Relaxed structures from a DFT study of one Sc atom on free-standing graphene with a four-atom hole (one C and its three neighbours)

They can include metastable forms and reference structures, such as a clean host or a free molecule. Learned potentials proposed many of the starting structures, and made any amorphous part.

A slab (C68Sc), relaxed in r2SCAN+rVV10:
69
Lattice="14.7285 0 0 -7.3642 12.7552 0 0 0 14" pbc="T T F"
C 12.298 0.037 6.818
C 9.837 0.018 6.935
C 9.854 1.435 6.944
C 12.386 1.422 6.904
C 3.723 12.083 6.908
C 7.35 0.003 6.965
C 2.136 1.221 7.011
C 4.8 1.379 6.999
C 7.335 1.417 6.976
C 3.502 2.015 7.012
C 0.951 2.107 6.993
C 6.067 2.102 6.998
C 8.589 2.128 6.971
C 11.106 2.15 6.953
C -1.036 2.176 6.956
C 1.157 3.516 7.007
C 3.594 3.46 7.024
C 6.096 3.521 7.016
C 8.581 3.545 6.995
C -1.192 3.561 6.985
C 11.062 3.557 6.982
C 2.403 4.211 7.025
C 4.856 4.206 7.031
C 7.339 4.242 7.015
C -2.441 4.262 6.985
C -0.002 4.306 7.002
C 9.817 4.257 6.996
C 2.446 5.649 7.03
C 4.897 5.647 7.047
C -2.442 5.68 6.99
C 0.011 5.699 7.004
C 7.359 5.668 7.031
C 9.822 5.677 7.003
C -3.676 6.386 6.994
C -1.217 6.396 6.992
C 1.244 6.394 7.017
C 3.679 6.364 7.044
C 8.593 6.387 7.019
C -3.668 7.808 6.989
C -1.201 7.805 6.983
C 1.257 7.811 7.01
C 3.703 7.793 7.05
C 8.612 7.815 7.023
C -4.894 8.526 7.003
C -2.428 8.5 6.977
C 0.029 8.516 6.986
C 2.487 8.517 7.026
C -2.411 9.909 6.97
C 0.035 9.932 6.97
C 2.5 9.945 6.996
C -4.867 9.956 7.001
C -3.623 10.594 6.982
C -1.199 10.631 6.965
C 1.258 10.647 6.965
C 3.724 10.653 7
C -5.96 10.846 7.039
C -3.736 11.988 6.993
C -1.248 12.045 6.968
C 1.235 12.065 6.956
C -5.087 12.462 7.026
Sc 6.982 12.522 6.954
C -2.515 12.726 6.982
C 6.139 6.384 7.053
C 6.175 7.831 7.074
C 4.935 8.518 7.081
C 7.421 8.566 7.056
C 4.959 9.941 7.1
C 7.429 10.045 7.102
C 6.185 10.639 7.182

A slab (C68Sc, net moment 1 μB), relaxed in r2SCAN+rVV10:
69
Lattice="14.7285 0 0 -7.3642 12.7552 0 0 0 14" pbc="T T F"
C -5.059 12.747 6.619
C 5.034 12.737 6.74
C 4.833 0.001 6.761
C 7.359 0.006 6.796
C 9.884 0.001 6.791
C 2.22 1.38 6.769
C 4.812 1.413 6.792
C 7.361 1.415 6.802
C 9.914 1.411 6.812
C 12.529 1.374 6.81
C 3.541 2.111 6.845
C 6.092 2.107 6.818
C 8.631 2.107 6.828
C -0.89 2.18 6.842
C 0.885 2.18 6.842
C -1.251 10.655 6.849
C 1.238 10.655 6.844
C -3.796 12.065 6.751
C -1.264 12.066 6.798
C 1.254 12.066 6.805
C 3.78 12.061 6.802
C 11.188 2.103 6.852
C 3.619 3.522 6.897
C 6.112 3.516 6.878
C 8.613 3.515 6.887
C 11.107 3.517 6.909
C -1.156 3.573 6.936
C 1.151 3.573 6.932
C 2.404 4.248 6.937
C 4.872 4.219 6.91
C 7.362 4.213 6.912
C 9.854 4.215 6.927
C -0.005 8.545 6.938
C 2.467 8.527 6.949
C 2.48 9.949 6.897
C -2.493 9.954 6.932
C -0.007 9.957 6.872
C 3.716 10.639 6.906
C -2.409 4.247 6.951
C -0.002 4.356 6.968
C 4.889 5.636 6.956
C 7.361 5.627 6.974
C 9.836 5.634 6.987
C -2.437 5.673 6.985
C -0.004 5.744 6.987
C 2.431 5.673 6.963
C 6.125 6.33 6.987
C 8.598 6.332 7.019
C -3.675 6.366 7.002
C -1.235 6.426 6.992
C 1.228 6.426 6.977
C 3.669 6.366 6.966
C 6.13 7.748 7.039
C -3.691 7.79 7.031
C -1.24 7.84 6.977
C 1.232 7.838 6.956
C 3.681 7.788 6.976
C -2.476 8.532 6.995
C 4.916 8.48 7.023
C 4.939 9.912 7.047
C -3.735 10.648 6.95
C 8.591 7.749 7.091
C 7.358 8.435 7.101
C 9.807 8.483 7.099
C -4.948 9.913 7.163
C 7.363 9.859 7.229
C 6.146 10.576 7.21
Sc 7.512 12.47 7.193
C 8.57 10.578 7.381

A slab (C68Sc, net moment 1 μB), relaxed in r2SCAN+rVV10:
69
Lattice="14.7285 0 0 -7.3642 12.7552 0 0 0 14" pbc="T T F"
Sc -7.362 12.753 6.561
C -2.445 5.652 7.348
C -0.001 5.687 7.322
C -1.231 6.381 7.318
C 1.228 6.381 7.32
C -3.693 7.812 7.347
C -1.23 7.794 7.304
C 1.227 7.794 7.305
C -2.455 8.5 7.317
C -0.002 8.504 7.295
C 2.452 8.5 7.319
C -2.441 9.912 7.32
C -0.002 9.922 7.304
C 2.438 9.912 7.321
C -3.652 10.611 7.349
C -1.225 10.63 7.317
C 1.222 10.63 7.318
C 3.648 10.611 7.35
C -1.249 12.046 7.348
C 1.246 12.046 7.348
C 2.128 1.229 7.439
C 12.6 1.228 7.438
C 4.812 1.39 7.399
C 7.363 1.413 7.397
C 9.914 1.389 7.398
C 3.514 2.03 7.403
C 11.212 2.029 7.401
C -0.902 2.098 7.418
C 0.9 2.099 7.418
C 6.092 2.109 7.41
C 8.634 2.109 7.409
C -1.165 3.515 7.369
C 1.163 3.515 7.37
C 3.609 3.474 7.4
C 6.116 3.532 7.421
C 8.611 3.531 7.42
C 11.118 3.474 7.398
C -2.41 4.212 7.37
C 2.407 4.213 7.372
C 4.872 4.223 7.411
C 9.854 4.223 7.409
C -0.002 4.289 7.351
C 7.363 4.252 7.424
C 2.443 5.652 7.351
C 4.905 5.671 7.399
C 7.363 5.692 7.421
C 9.821 5.671 7.397
C -3.681 6.379 7.364
C 3.677 6.38 7.367
C 6.143 6.424 7.411
C 8.583 6.424 7.409
C 3.69 7.812 7.35
C 6.159 7.892 7.4
C 8.566 7.892 7.398
C -4.922 8.563 7.37
C 4.919 8.563 7.371
C 7.362 8.696 7.402
C -4.904 9.989 7.368
C 4.901 9.99 7.368
C 7.363 10.297 7.439
C -6.001 10.924 7.417
C 5.996 10.925 7.417
C -3.739 12.006 7.369
C 3.737 12.006 7.368
C -5.096 12.489 7.418
C 5.096 12.486 7.417
C -2.514 12.735 7.37
C 2.511 12.735 7.369
C -0.001 12.752 7.364

A slab (C68Sc, net moment 1 μB), relaxed in r2SCAN+rVV10:
69
Lattice="14.7285 0 0 -7.3642 12.7552 0 0 0 14" pbc="T T F"
C 2.121 1.225 6.563
C 12.596 1.225 6.563
C 4.807 1.387 6.607
C 7.358 1.41 6.609
C 9.909 1.386 6.607
C 3.508 2.027 6.605
C 11.207 2.026 6.604
C -0.905 2.095 6.58
C 0.893 2.095 6.579
C 6.087 2.106 6.603
C 8.629 2.106 6.603
C -1.17 3.512 6.62
C 1.157 3.512 6.62
C 3.603 3.471 6.607
C 6.11 3.529 6.599
C 8.605 3.528 6.598
C 11.113 3.47 6.606
C -2.415 4.209 6.621
C 2.402 4.209 6.622
C 4.867 4.22 6.603
C 7.358 4.249 6.597
C 9.849 4.22 6.602
C -0.007 4.286 6.63
C -2.451 5.649 6.632
C 2.438 5.649 6.633
C -0.007 5.684 6.646
C 4.899 5.668 6.61
C 7.358 5.689 6.598
C 9.816 5.668 6.609
C -1.236 6.378 6.647
C 1.223 6.378 6.648
C 3.672 6.376 6.626
C 6.137 6.421 6.603
C 8.578 6.421 6.603
C 11.043 6.376 6.624
C -3.698 7.809 6.632
C 3.685 7.809 6.634
C 6.154 7.889 6.607
C 8.561 7.889 6.606
C -2.46 8.497 6.647
C 2.446 8.497 6.649
C -4.928 8.561 6.62
C 4.914 8.56 6.622
C 7.357 8.694 6.604
C -2.446 9.909 6.646
C 2.432 9.909 6.648
C -4.909 9.987 6.619
C 4.896 9.987 6.622
C 7.358 10.295 6.562
C -3.657 10.608 6.629
C -1.23 10.627 6.647
C 1.217 10.627 6.648
C 3.643 10.608 6.631
C -6.005 10.922 6.58
C 5.991 10.923 6.58
C -3.745 12.003 6.619
C -1.254 12.043 6.632
C 1.241 12.043 6.633
C 3.732 12.003 6.621
C -5.103 12.484 6.578
C 5.091 12.483 6.579
C -2.519 12.732 6.621
C -0.007 12.749 6.625
C 2.506 12.732 6.622
C -1.235 7.792 6.653
C 1.222 7.791 6.654
C -0.007 8.501 6.658
C -0.007 9.919 6.654
Sc 7.36 12.75 7.438

A slab (C68Sc), relaxed in r2SCAN+rVV10:
69
Lattice="14.7285 0 0 -7.3642 12.7552 0 0 0 14" pbc="T T F"
C 8.601 10.577 6.783
C 8.59 7.781 6.947
C 9.821 8.492 6.923
C -4.914 9.911 6.877
C 5.03 12.731 6.938
C 7.363 0.016 7.045
C 9.876 0.013 7.028
C 7.364 1.427 7.048
C 9.897 1.423 7.033
C 12.477 1.387 7.015
C 3.566 2.122 7.046
C 8.626 2.123 7.039
C 11.163 2.118 7.037
C -1.001 2.186 7.024
C 1.002 2.187 7.049
C 3.632 3.536 7.039
C 6.119 3.536 7.04
C 8.608 3.534 7.028
C 11.097 3.533 7.022
C -1.173 3.571 7.02
C 1.171 3.574 7.031
C 4.883 4.24 7.037
C 7.363 4.236 7.027
C 9.845 4.238 7.014
C -2.422 4.26 7.01
C -0.001 4.345 7.018
C 2.421 4.261 7.032
C -2.441 5.681 6.992
C -0.001 5.73 7.007
C 2.438 5.683 7.026
C 4.894 5.657 7.036
C 7.363 5.653 7.011
C 9.832 5.657 6.988
C -3.674 6.377 6.977
C -1.233 6.423 6.992
C 1.23 6.423 7.016
C 3.671 6.377 7.035
C 6.131 6.361 7.031
C 8.594 6.362 6.979
C -3.678 7.796 6.954
C -1.233 7.834 6.984
C 1.228 7.833 7.02
C 3.675 7.796 7.049
C 6.132 7.782 7.046
C -2.464 8.53 6.964
C -0.002 8.541 7.005
C 2.459 8.529 7.045
C 7.361 8.478 6.994
C -2.476 9.95 6.983
C 2.469 9.95 7.048
C 7.36 9.928 6.991
C -0.001 9.956 7.017
C -3.706 10.646 6.967
C -1.241 10.659 7.019
C 1.235 10.659 7.03
C -1.255 12.074 7.039
C 1.251 12.072 7.038
C 3.774 12.071 7.007
Sc 7.379 12.208 7.039
C 4.85 0.014 7.056
C 2.256 1.397 7.065
C 4.831 1.424 7.059
C 6.102 2.123 7.052
C 4.903 8.491 7.073
C 4.907 9.909 7.131
C 3.699 10.642 7.07
C -3.776 12.074 7.06
C -5.034 12.737 7.138
C 6.119 10.577 7.217
